Relaxed structures from a DFT study of a Si dangling bond (backed by three Si) near the interface of SiO2 on Si0.75Ge0.25(001) strained to Si

They can include metastable forms and reference structures, such as a clean host or a free molecule. Learned potentials proposed many of the starting structures, and made any amorphous part.

A reaction's end (FGe20H7O69Si113), relaxed in r2SCAN:
210
Lattice="10.8886 0 0 0 10.8886 0 0.5327 0.1803 30.2467" pbc="T T T"
O 8.308 2.738 0.243
O 2.814 8.233 0.15
Si 4.424 4.139 0.602
Si 1.671 7.111 0.558
Si 3.919 9.365 0.634
Si 1.269 1.323 0.694
Si 7.251 1.586 0.781
Si 9.4 3.835 0.822
Si 9.123 9.185 0.825
Si 7.369 7.498 0.862
Si 2.829 5.445 1.828
Si 0.089 8.21 1.947
Si 2.805 0.083 1.964
Si 5.662 2.786 2.044
Si 8.258 5.564 1.962
Si 5.509 8.278 2.03
Si 8.288 0.033 2.157
Si 10.914 2.662 2.152
Si 4.202 1.427 3.328
Si 1.5 4.104 3.297
Si 4.171 6.797 3.293
Si 1.459 9.569 3.328
Si 6.974 4.17 3.398
Si 9.677 6.83 3.362
Si 9.626 1.342 3.544
Si 6.845 9.605 3.452
Si 2.862 2.789 4.704
Ge 0.125 5.435 4.745
Si 2.842 8.198 4.67
Si 8.291 8.214 4.717
Ge 5.488 0.064 4.818
Si 8.297 2.797 4.793
Ge 5.519 5.467 4.755
Ge 0.123 10.844 4.836
Ge 1.515 1.418 6.15
Ge 1.506 6.859 6.135
Ge 6.935 6.863 6.148
Ge 6.919 1.447 6.191
Si 4.172 4.102 6.162
Si 9.654 4.093 6.185
Si 4.137 9.523 6.15
Si 9.601 9.508 6.192
Si 2.848 5.471 7.541
Si 8.294 5.458 7.529
Si 5.531 8.215 7.531
Si 10.985 8.18 7.54
Si 2.832 10.898 7.541
Si 8.279 10.912 7.55
Si 11.003 2.746 7.555
Si 5.532 2.787 7.561
Si 4.174 1.402 8.88
Si 9.627 1.392 8.92
Si 1.5 4.088 8.896
Si 6.938 4.11 8.907
Si 9.637 6.817 8.892
Si 4.19 6.85 8.911
Si 1.464 9.537 8.894
Si 6.904 9.556 8.897
Si 8.279 8.184 10.227
Si 2.868 2.759 10.276
Si 8.287 2.766 10.296
Ge 10.99 5.421 10.275
Ge 5.558 5.46 10.297
Si 2.838 8.22 10.278
Ge 5.513 10.928 10.275
Ge 10.98 10.879 10.302
Ge 1.52 1.388 11.685
Ge 6.881 1.432 11.707
Si 4.207 4.084 11.699
Si 9.644 4.08 11.71
Ge 1.502 6.808 11.676
Ge 6.963 6.849 11.704
Si 9.582 9.49 11.653
Si 4.154 9.583 11.688
Si 10.923 8.116 13.01
Si 5.543 8.252 13.004
Si 8.211 10.84 12.995
Si 11.024 2.732 13.055
Si 2.898 5.447 13.072
Si 8.322 5.445 13.102
Si 2.845 10.919 13.139
Si 5.525 2.795 13.166
Si 9.594 1.301 14.261
Si 1.405 9.442 14.317
Si 1.543 4.069 14.413
Si 4.256 6.898 14.376
Si 6.868 9.54 14.436
Si 6.967 4.145 14.51
Si 9.637 6.81 14.505
Si 4.174 1.43 14.565
Si 10.886 10.761 15.593
Si 8.361 2.661 15.715
Si 2.79 8.169 15.7
Ge 11.077 5.417 15.825
Ge 5.759 5.75 15.844
Si 8.263 8.231 15.809
Si 3.015 2.984 15.946
Ge 5.565 10.926 15.913
O 1.068 0.897 16.297
Si 10.07 3.62 16.994
Si 4.197 4.612 17.084
Si 1.803 6.584 17.123
Si 3.942 9.616 17.098
Si 9.409 9.765 17.107
Si 7.284 1.167 17.161
Si 0.808 2.008 17.45
O 2.313 2.632 17.448
Ge 6.932 7.184 17.498
O 3.017 5.617 17.651
O 8.358 10.913 17.659
H 3.015 10.537 17.812
O 5.003 3.984 18.351
H 9.649 3.987 18.358
O 1.097 7.229 18.439
O 9.983 8.977 18.43
O 6.783 2.011 18.465
Si 5.329 8.562 18.606
O 11.216 1.202 18.769
Si 6.305 3.415 19.113
O 7.538 4.478 19.135
O 9.584 6.423 19.185
Si 10.625 7.68 19.175
Si 8.003 6.029 19.374
O 5.927 9.856 19.444
O 4.754 7.529 19.755
Si 10.927 1.23 20.356
O 5.833 3.139 20.617
O 9.334 1.169 20.704
O 11.039 8.134 20.671
O 0.672 2.601 20.899
Si 5.635 10.413 20.943
O 4.652 0.801 21.004
O 7.742 6.32 20.963
O 0.705 10.772 20.982
O 3.256 2.969 21.275
Si 4.561 7.671 21.363
Si 4.72 2.35 21.477
O 1.587 4.971 21.629
Si 10.935 9.435 21.627
O 7.039 10.887 21.557
O 3.037 7.27 21.718
Si 8.593 0.251 21.829
Si 1.773 3.352 21.804
O 4.925 9.204 21.768
O 9.354 9.711 21.872
O 5.52 6.676 22.191
Si 7.016 6.112 22.403
Si 2.335 6.073 22.549
O 6.992 4.557 22.882
O 5.24 2.509 23.004
O 0.786 9.157 23.027
O 8.728 0.978 23.254
O 1.49 2.845 23.309
O 3.484 5.241 23.333
O 7.713 6.985 23.576
O 1.356 6.687 23.67
Si 6.222 3.492 23.845
H 1.93 3.27 24.053
Si 0.675 8.052 24.199
O 10.031 7.725 24.501
Si 8.113 1.199 24.723
O 7.232 2.561 24.698
O 5.334 4.341 24.901
Si 3.928 5.124 24.873
Si 8.583 7.204 24.922
O 7.217 10.792 25.154
O 2.734 4.246 25.544
O 4.074 6.585 25.532
O 1.375 8.603 25.529
O 9.381 1.397 25.707
O 8.696 5.774 25.695
O 7.964 8.343 25.903
O 5.451 8.844 25.964
Si 6.908 9.548 26.161
H 2.805 10.589 26.175
O 0.818 2.65 26.397
Si 4.575 7.65 26.649
Si 2.143 9.395 26.71
Si 10.201 2.196 26.84
Si 2.109 3.515 26.843
Si 9.038 5.146 27.15
O 9.373 3.557 27.159
O 3.269 8.362 27.302
O 3.257 2.573 27.47
O 5.431 4.148 27.65
O 10.371 5.932 27.687
O 5.463 6.808 27.72
O 6.972 10.17 27.662
O 1.067 9.866 27.836
O 1.757 4.642 27.934
O 5.48 1.46 27.994
O 10.372 1.158 28.078
O 7.732 5.371 28.078
Si 4.665 2.833 28.221
Si 6.137 5.462 28.327
Si 6.213 0.22 28.739
Si 0.658 5.502 28.735
Si 11.02 10.752 28.819
H 9.809 7.296 29.318
O 1.485 6.709 29.437
F 7.49 7.591 29.547
O 9.878 9.801 29.479
O 5.126 10.21 29.543
O 7.276 0.889 29.748
O 4.42 3.165 29.794
O 10.84 4.555 29.828
H 2.336 2.445 29.95
O 5.838 5.374 29.931
H 10.01 7.088 30.003
O 0.983 0.36 30.096

A reaction's end (FGe20H7O69Si113), relaxed in r2SCAN:
210
Lattice="10.8886 0 0 0 10.8886 0 0.5327 0.1803 30.2467" pbc="T T T"
O 2.83 8.193 0.166
O 8.355 2.697 0.263
Si 4.423 4.106 0.64
Si 1.678 7.091 0.609
Si 3.953 9.318 0.631
Si 1.3 1.313 0.767
Si 7.271 1.553 0.762
Si 7.481 7.378 0.771
Si 9.181 9.101 0.795
Si 9.47 3.763 0.86
Si 2.836 5.408 1.858
Si 5.601 8.205 1.946
Si 2.847 0.036 1.983
Si 8.346 5.519 1.974
Si 0.129 8.191 1.995
Si 5.704 2.761 2.055
Si 8.312 10.852 2.112
Si 0.067 2.624 2.234
Si 4.236 1.402 3.335
Si 1.526 4.085 3.35
Si 4.227 6.772 3.266
Si 7.02 4.144 3.402
Si 9.718 6.798 3.393
Si 6.871 9.548 3.418
Si 1.496 9.552 3.363
Si 9.632 1.271 3.546
Si 2.897 2.757 4.725
Si 2.894 8.166 4.667
Si 8.312 8.182 4.722
Si 8.326 2.753 4.795
Ge 0.158 5.415 4.786
Ge 5.553 5.44 4.75
Ge 5.527 10.909 4.8
Ge 0.144 10.812 4.861
Ge 1.554 6.838 6.149
Ge 1.537 1.393 6.164
Ge 6.944 1.407 6.19
Si 4.209 4.076 6.169
Si 9.678 4.056 6.194
Ge 6.96 6.834 6.155
Si 4.173 9.497 6.152
Si 9.624 9.47 6.205
Si 8.316 5.425 7.534
Si 5.558 8.188 7.539
Si 11.017 8.151 7.549
Si 2.859 10.869 7.543
Si 0.141 2.72 7.571
Si 5.561 2.753 7.564
Si 2.884 5.442 7.553
Si 8.306 10.881 7.558
Si 4.197 1.377 8.884
Si 9.65 1.365 8.929
Si 1.526 4.066 8.906
Si 6.961 4.08 8.912
Si 4.217 6.826 8.922
Si 9.663 6.786 8.895
Si 1.489 9.513 8.901
Si 6.928 9.53 8.906
Si 8.304 8.157 10.233
Si 2.89 2.733 10.283
Si 8.308 2.74 10.304
Ge 5.582 5.433 10.303
Ge 11.012 5.397 10.284
Si 2.858 8.195 10.286
Ge 5.534 10.904 10.282
Ge 11.004 10.855 10.309
Ge 1.539 1.368 11.694
Ge 6.898 1.411 11.715
Si 4.225 4.063 11.706
Si 9.662 4.058 11.716
Ge 1.519 6.788 11.685
Ge 6.983 6.827 11.709
Si 9.603 9.469 11.658
Si 4.171 9.562 11.693
Si 10.941 8.099 13.02
Si 5.558 8.229 13.007
Si 8.229 10.819 13
Si 11.041 2.712 13.062
Si 2.914 5.426 13.078
Si 8.338 5.424 13.108
Si 2.862 10.898 13.146
Si 5.54 2.775 13.174
Si 9.608 1.285 14.268
Si 1.421 9.427 14.328
Si 1.555 4.053 14.418
Si 4.266 6.882 14.382
Si 6.88 9.522 14.436
Si 6.977 4.129 14.515
Si 9.648 6.796 14.509
Si 4.185 1.413 14.572
Si 10.896 10.745 15.602
Si 8.37 2.646 15.718
Si 2.804 8.154 15.714
Ge 11.091 5.408 15.826
Ge 5.764 5.735 15.849
Si 8.266 8.211 15.812
Ge 5.577 10.906 15.915
Si 3.022 2.967 15.953
O 1.072 0.874 16.325
Si 10.077 3.615 16.989
Si 4.203 4.596 17.088
Si 1.812 6.571 17.135
Si 3.956 9.604 17.11
Si 9.414 9.746 17.104
Si 7.293 1.149 17.163
Si 0.806 2.005 17.457
O 2.315 2.621 17.454
Ge 6.928 7.175 17.503
O 3.026 5.601 17.659
O 8.367 10.895 17.661
H 3.026 10.534 17.81
O 5.008 3.963 18.352
H 9.662 3.983 18.354
O 9.991 8.959 18.424
O 6.785 1.986 18.468
O 1.102 7.209 18.453
Si 5.334 8.56 18.634
O 11.187 1.231 18.783
Si 6.309 3.393 19.113
O 7.545 4.452 19.122
O 9.585 6.41 19.189
Si 10.626 7.667 19.181
Si 8.003 6.008 19.355
O 5.929 9.857 19.471
O 4.749 7.534 19.785
Si 10.905 1.261 20.372
O 5.831 3.116 20.616
O 9.315 1.208 20.74
O 11.031 8.141 20.673
O 0.657 2.63 20.914
O 7.706 6.307 20.93
O 4.619 0.803 21.01
Si 5.621 10.427 20.964
O 0.68 10.793 20.974
O 3.242 3.009 21.244
Si 4.557 7.68 21.395
Si 4.691 2.357 21.469
Si 10.912 9.453 21.615
O 7.015 10.931 21.583
O 1.559 5 21.676
Si 8.576 0.268 21.85
Si 1.766 3.378 21.812
O 3.03 7.288 21.753
O 4.925 9.214 21.794
O 9.326 9.722 21.843
O 5.521 6.687 22.221
Si 7.011 6.085 22.381
Si 2.303 6.11 22.593
O 6.959 4.525 22.831
O 5.18 2.523 23.007
O 0.762 9.198 23.018
O 8.733 0.952 23.299
O 1.52 2.834 23.311
O 3.447 5.271 23.374
O 7.781 6.893 23.54
O 1.329 6.748 23.708
Si 6.187 3.498 23.826
H 1.98 3.238 24.054
Si 0.639 8.124 24.217
O 9.989 7.821 24.51
Si 8.07 1.208 24.742
O 7.2 2.572 24.676
O 5.34 4.378 24.891
Si 3.914 5.128 24.902
Si 8.568 7.219 24.914
O 7.131 10.826 25.153
O 1.341 8.716 25.529
O 2.756 4.193 25.562
O 4.034 6.578 25.589
O 9.298 1.427 25.774
O 8.76 5.84 25.762
O 7.742 8.313 25.763
O 5.312 8.912 26.013
Si 6.803 9.565 26.129
H 2.907 10.595 26.127
O 0.745 2.696 26.413
Si 4.489 7.678 26.69
Si 2.152 9.477 26.7
Si 10.134 2.244 26.882
Si 2.036 3.559 26.862
O 9.322 3.611 27.214
Si 8.964 5.199 27.232
F 9.829 8.576 27.222
O 3.172 8.364 27.337
O 3.116 2.604 27.593
O 6.936 10.172 27.644
O 5.268 4.171 27.657
O 1.65 4.783 27.836
O 5.377 6.86 27.787
O 1.191 10.087 27.858
O 5.397 1.46 27.975
O 7.583 5.387 28.047
O 10.175 5.974 27.997
O 10.329 1.221 28.137
H 9.74 8.819 28.131
Si 4.573 2.823 28.255
Si 6.005 5.466 28.331
Si 6.173 0.233 28.713
Si 0.598 5.509 28.819
Si 11.058 10.844 28.843
O 9.973 9.751 29.438
O 1.379 6.733 29.536
O 5.114 10.206 29.537
H 7.748 7.334 29.576
O 7.249 0.923 29.701
O 4.437 3.115 29.846
O 10.983 4.42 29.896
O 5.768 5.373 29.942
H 2.361 2.421 30.011
O 0.9 0.417 30.197

A reaction's end (FGe20H7O69Si113), relaxed in r2SCAN:
210
Lattice="10.8886 0 0 0 10.8886 0 0.5327 0.1803 30.2467" pbc="T T T"
O 2.758 8.294 0.216
O 8.345 2.73 0.253
Si 4.418 4.125 0.58
Si 1.65 7.13 0.612
Si 1.296 1.31 0.743
Si 7.262 1.583 0.748
Si 3.91 9.39 0.699
Si 7.495 7.433 0.827
Si 9.193 9.155 0.798
Si 9.453 3.799 0.855
Si 2.834 5.431 1.826
Si 2.812 0.083 2.042
Si 5.691 2.796 2.034
Si 8.325 5.536 1.997
Si 0.108 8.214 2.013
Si 5.578 8.245 1.975
Si 8.297 10.887 2.116
Si 0.042 2.623 2.203
Si 4.233 1.443 3.346
Si 1.517 4.093 3.316
Si 4.209 6.788 3.268
Si 6.998 4.158 3.411
Si 9.701 6.824 3.409
Si 1.472 9.569 3.39
Si 6.871 9.573 3.436
Si 9.612 1.302 3.551
Si 2.884 2.789 4.727
Si 2.878 8.18 4.678
Si 8.304 8.205 4.744
Ge 5.517 0.046 4.809
Si 8.307 2.773 4.807
Ge 0.152 5.421 4.775
Ge 5.535 5.46 4.756
Ge 0.117 10.835 4.873
Ge 1.526 1.414 6.164
Ge 6.934 1.425 6.206
Si 4.194 4.099 6.18
Si 9.668 4.074 6.197
Ge 1.541 6.846 6.153
Ge 6.945 6.851 6.164
Si 4.162 9.514 6.157
Si 9.611 9.492 6.227
Si 8.307 5.443 7.54
Si 5.546 8.206 7.548
Si 2.847 10.886 7.547
Si 11.018 2.737 7.576
Si 5.548 2.771 7.574
Si 2.871 5.461 7.567
Si 11.009 8.164 7.557
Si 8.292 10.899 7.577
Si 4.185 1.391 8.892
Si 9.643 1.382 8.941
Si 1.515 4.079 8.916
Si 6.953 4.095 8.922
Si 4.207 6.843 8.934
Si 9.654 6.8 8.905
Si 1.483 9.526 8.909
Si 6.916 9.544 8.92
Si 8.295 8.17 10.243
Si 2.881 2.746 10.293
Si 8.301 2.755 10.316
Ge 5.574 5.447 10.314
Ge 11.003 5.409 10.295
Si 2.851 8.21 10.3
Ge 5.521 10.918 10.293
Ge 10.997 10.868 10.319
Ge 1.534 1.378 11.705
Ge 6.89 1.422 11.724
Si 4.218 4.073 11.717
Si 9.656 4.069 11.73
Ge 1.513 6.798 11.696
Ge 6.978 6.838 11.722
Si 9.596 9.479 11.668
Si 4.165 9.575 11.709
Si 10.934 8.106 13.03
Si 5.556 8.241 13.022
Si 8.22 10.827 13.008
Si 11.037 2.721 13.075
Si 2.908 5.435 13.092
Si 8.333 5.435 13.122
Si 5.534 2.785 13.186
Si 2.856 10.909 13.161
Si 9.602 1.289 14.274
Si 1.416 9.432 14.337
Si 1.553 4.059 14.436
Si 4.266 6.888 14.394
Si 6.975 4.136 14.527
Si 9.646 6.803 14.525
Si 6.878 9.531 14.455
Si 4.182 1.422 14.589
Si 10.893 10.751 15.608
Si 8.37 2.65 15.727
Si 2.8 8.158 15.721
Ge 11.086 5.41 15.845
Si 8.272 8.222 15.83
Ge 5.766 5.739 15.864
Ge 5.574 10.916 15.934
Si 3.019 2.972 15.976
O 1.071 0.899 16.303
Si 10.072 3.615 17.011
Si 4.203 4.604 17.108
Si 1.81 6.577 17.146
Si 3.951 9.606 17.12
Si 9.418 9.759 17.127
Si 7.294 1.162 17.179
Si 0.803 1.998 17.465
O 2.31 2.619 17.476
Ge 6.938 7.177 17.52
O 3.025 5.61 17.675
O 8.365 10.906 17.678
H 3.02 10.529 17.827
O 5.014 3.985 18.376
H 9.638 3.981 18.371
O 6.8 2.015 18.48
O 1.103 7.223 18.461
O 9.989 8.971 18.451
Si 5.335 8.553 18.633
O 11.188 1.172 18.766
Si 6.313 3.411 19.139
O 7.54 4.479 19.187
O 9.59 6.417 19.208
Si 10.629 7.674 19.197
Si 8.007 6.033 19.404
O 5.922 9.85 19.476
O 4.768 7.513 19.78
Si 10.913 1.214 20.356
O 5.829 3.113 20.635
O 9.325 1.154 20.731
O 11.038 8.129 20.693
O 0.662 2.593 20.869
O 7.745 6.354 20.989
Si 5.633 10.395 20.98
O 0.705 10.767 20.989
O 4.651 0.783 21.053
O 3.243 2.95 21.274
Si 4.562 7.65 21.388
Si 4.709 2.34 21.498
O 1.559 4.962 21.583
Si 10.944 9.433 21.648
O 7.041 10.859 21.594
O 3.033 7.25 21.724
Si 1.755 3.345 21.781
O 4.925 9.181 21.798
Si 8.591 0.241 21.866
O 9.368 9.71 21.92
O 5.514 6.65 22.223
Si 7.023 6.112 22.427
Si 2.304 6.049 22.524
O 7.024 4.545 22.865
O 5.222 2.531 23.025
O 0.815 9.154 23.038
O 8.71 0.98 23.289
O 1.448 2.843 23.284
O 3.429 5.171 23.293
O 1.321 6.661 23.645
O 7.7 6.969 23.625
Si 6.225 3.514 23.842
H 1.918 3.224 24.031
Si 0.676 8.037 24.196
O 10.022 7.752 24.492
O 7.214 2.581 24.717
Si 8.093 1.22 24.754
Si 3.909 5.125 24.826
O 5.355 4.42 24.866
Si 8.589 7.221 24.956
O 7.198 10.822 25.21
O 3.979 6.631 25.394
O 1.38 8.555 25.538
O 2.782 4.214 25.56
O 9.351 1.428 25.746
O 8.748 5.812 25.755
O 7.969 8.37 25.926
O 5.448 8.827 25.878
H 2.842 10.547 26.089
Si 6.881 9.548 26.171
O 0.803 2.675 26.347
Si 4.56 7.628 26.53
Si 2.176 9.381 26.679
Si 2.056 3.563 26.846
Si 10.212 2.216 26.853
O 9.439 3.596 27.205
Si 9.009 5.161 27.216
O 3.307 8.349 27.275
O 5.47 6.692 27.491
O 3.105 2.587 27.586
O 5.296 4.079 27.591
O 6.858 10.113 27.702
O 1.641 4.769 27.833
O 1.137 9.899 27.813
O 5.383 1.423 27.924
O 10.202 6.024 27.927
O 7.629 5.222 28.035
O 10.419 1.167 28.078
Si 4.572 2.781 28.228
Si 6.048 5.375 28.227
Si 6.148 0.249 28.739
Si 0.601 5.547 28.795
Si 11.084 10.761 28.808
H 5.775 8.151 29.327
O 1.401 6.764 29.507
F 7.829 7.392 29.489
O 9.964 9.776 29.459
H 5.227 7.726 29.57
O 5.055 10.36 29.644
O 7.258 0.969 29.669
O 4.457 3.092 29.818
O 5.729 5.375 29.832
O 10.942 4.497 29.888
O 1.04 0.372 30.088
H 2.374 2.476 30.054

A reaction's end (FGe20H7O69Si113), relaxed in HSE06:
210
Lattice="10.8886 0 0 0 10.8886 0 0.5327 0.1803 30.2467" pbc="T T T"
O 2.84 8.191 0.18
O 8.355 2.704 0.28
Si 4.432 4.12 0.637
Si 1.688 7.089 0.616
Si 3.96 9.317 0.642
Si 1.312 1.311 0.771
Si 7.272 1.558 0.765
Si 7.496 7.385 0.79
Si 9.197 9.113 0.803
Si 9.472 3.765 0.871
Si 2.85 5.416 1.864
Si 2.848 0.029 1.992
Si 8.353 5.522 1.986
Si 0.138 8.191 1.998
Si 5.61 8.207 1.954
Si 5.704 2.765 2.051
Si 8.316 10.859 2.115
Si 0.073 2.621 2.233
Si 4.237 1.405 3.331
Si 1.535 4.085 3.344
Si 4.235 6.778 3.27
Si 7.021 4.144 3.4
Si 9.724 6.803 3.394
Si 1.501 9.549 3.368
Si 6.878 9.552 3.418
Si 9.636 1.276 3.546
Si 2.902 2.76 4.72
Ge 5.558 5.442 4.748
Si 2.901 8.168 4.667
Si 8.319 8.187 4.717
Si 8.329 2.757 4.79
Ge 0.166 5.416 4.78
Ge 5.53 10.914 4.794
Ge 0.146 10.813 4.858
Ge 1.56 6.839 6.144
Ge 6.964 6.838 6.15
Si 4.177 9.501 6.146
Ge 1.541 1.397 6.157
Ge 6.948 1.411 6.184
Si 4.212 4.078 6.164
Si 9.681 4.059 6.186
Si 9.626 9.473 6.201
Si 2.888 5.444 7.546
Si 8.321 5.428 7.524
Si 5.561 8.193 7.53
Si 11.02 8.153 7.538
Si 2.863 10.871 7.534
Si 8.308 10.884 7.549
Si 0.141 2.724 7.561
Si 5.563 2.757 7.554
Si 4.199 1.381 8.871
Si 9.65 1.37 8.915
Si 1.528 4.068 8.893
Si 6.965 4.083 8.898
Si 4.218 6.831 8.909
Si 9.665 6.79 8.881
Si 1.492 9.515 8.886
Si 6.931 9.533 8.894
Si 8.307 8.16 10.215
Si 2.893 2.736 10.265
Si 8.309 2.743 10.287
Ge 5.585 5.437 10.285
Ge 11.015 5.402 10.268
Si 2.859 8.199 10.27
Ge 5.537 10.908 10.267
Ge 11.006 10.858 10.291
Si 9.604 9.472 11.638
Ge 1.542 1.37 11.673
Ge 6.9 1.416 11.702
Si 4.226 4.066 11.684
Si 9.661 4.062 11.695
Ge 1.52 6.793 11.671
Ge 6.984 6.831 11.69
Si 4.169 9.567 11.674
Si 11.04 2.716 13.034
Si 10.94 8.107 13.002
Si 5.555 8.233 12.983
Si 8.233 10.818 12.979
Si 2.918 5.428 13.056
Si 8.338 5.427 13.084
Si 2.863 10.9 13.126
Si 5.536 2.78 13.153
Si 9.614 1.288 14.239
Si 1.422 9.434 14.31
Si 1.554 4.054 14.386
Si 4.266 6.886 14.357
Si 6.876 9.523 14.409
Si 4.181 1.416 14.549
Si 6.975 4.134 14.487
Si 9.642 6.802 14.481
Si 10.892 10.749 15.578
Si 8.37 2.647 15.676
Si 2.806 8.155 15.688
Ge 11.09 5.412 15.785
Ge 5.765 5.74 15.823
Si 8.251 8.207 15.784
Si 3.01 2.968 15.925
Ge 5.576 10.908 15.885
O 1.054 0.862 16.333
Si 10.071 3.621 16.943
Si 7.294 1.156 17.126
Si 4.197 4.596 17.055
Si 1.809 6.57 17.102
Si 3.959 9.605 17.085
Si 9.401 9.744 17.062
Si 0.796 2.015 17.439
O 2.303 2.627 17.42
Ge 6.922 7.174 17.487
O 3.021 5.601 17.622
O 8.364 10.9 17.616
H 3.027 10.535 17.776
O 5.011 3.968 18.313
H 9.637 4.006 18.297
O 6.789 2.003 18.421
O 1.09 7.206 18.413
O 9.984 8.951 18.372
Si 5.329 8.565 18.619
O 11.177 1.282 18.784
Si 6.305 3.397 19.081
O 7.538 4.457 19.107
Si 10.621 7.673 19.143
O 9.581 6.418 19.171
Si 8.003 6.008 19.343
O 5.919 9.861 19.454
O 4.746 7.545 19.77
Si 10.901 1.283 20.37
O 5.816 3.111 20.576
O 11.034 8.165 20.624
O 9.315 1.225 20.745
O 0.652 2.642 20.93
O 7.716 6.3 20.919
Si 5.621 10.429 20.947
O 4.618 0.802 20.995
O 0.677 10.808 20.951
O 3.238 3.004 21.239
Si 4.689 2.356 21.446
Si 4.564 7.687 21.38
Si 10.911 9.464 21.579
O 7.018 10.929 21.557
O 1.568 5.001 21.685
O 3.044 7.284 21.741
Si 8.575 0.268 21.835
Si 1.771 3.381 21.818
O 4.925 9.22 21.778
O 9.327 9.727 21.807
O 5.54 6.707 22.203
Si 7.022 6.091 22.369
Si 2.314 6.117 22.59
O 6.948 4.535 22.821
O 5.19 2.523 22.977
O 0.753 9.2 22.981
O 8.726 0.925 23.294
O 1.534 2.835 23.315
O 3.454 5.284 23.377
O 7.8 6.887 23.529
O 1.34 6.768 23.694
Si 6.185 3.496 23.806
H 1.978 3.249 24.059
Si 0.642 8.141 24.193
O 9.999 7.828 24.5
O 7.206 2.574 24.644
Si 8.071 1.212 24.732
O 5.329 4.352 24.88
Si 3.919 5.125 24.901
Si 8.578 7.231 24.903
O 7.128 10.845 25.168
O 1.345 8.752 25.493
O 2.75 4.209 25.563
O 4.062 6.57 25.586
O 7.749 8.337 25.732
O 9.303 1.446 25.754
O 8.771 5.863 25.765
O 5.322 8.908 26.017
Si 6.805 9.575 26.129
H 2.92 10.607 26.127
O 0.752 2.702 26.414
Si 4.496 7.675 26.685
Si 2.155 9.485 26.679
Si 10.138 2.252 26.868
Si 2.041 3.566 26.863
O 9.327 3.619 27.197
Si 8.973 5.207 27.227
O 3.167 8.36 27.306
F 9.782 8.558 27.269
O 3.129 2.619 27.586
O 6.923 10.177 27.646
O 5.291 4.171 27.659
O 1.652 4.776 27.848
O 5.374 6.859 27.789
O 1.185 10.084 27.835
O 5.394 1.465 27.996
O 7.593 5.4 28.039
O 10.187 5.966 27.999
O 10.33 1.217 28.113
H 9.731 8.837 28.167
Si 4.581 2.835 28.257
Si 6.016 5.471 28.329
Si 6.174 0.237 28.723
Si 0.604 5.505 28.828
Si 11.068 10.851 28.827
O 9.993 9.764 29.449
O 1.392 6.72 29.55
H 7.765 7.332 29.598
O 5.126 10.212 29.558
O 7.254 0.927 29.706
O 4.431 3.142 29.842
O 10.982 4.428 29.909
O 5.783 5.378 29.939
H 2.405 2.428 30.044
O 0.926 0.438 30.163
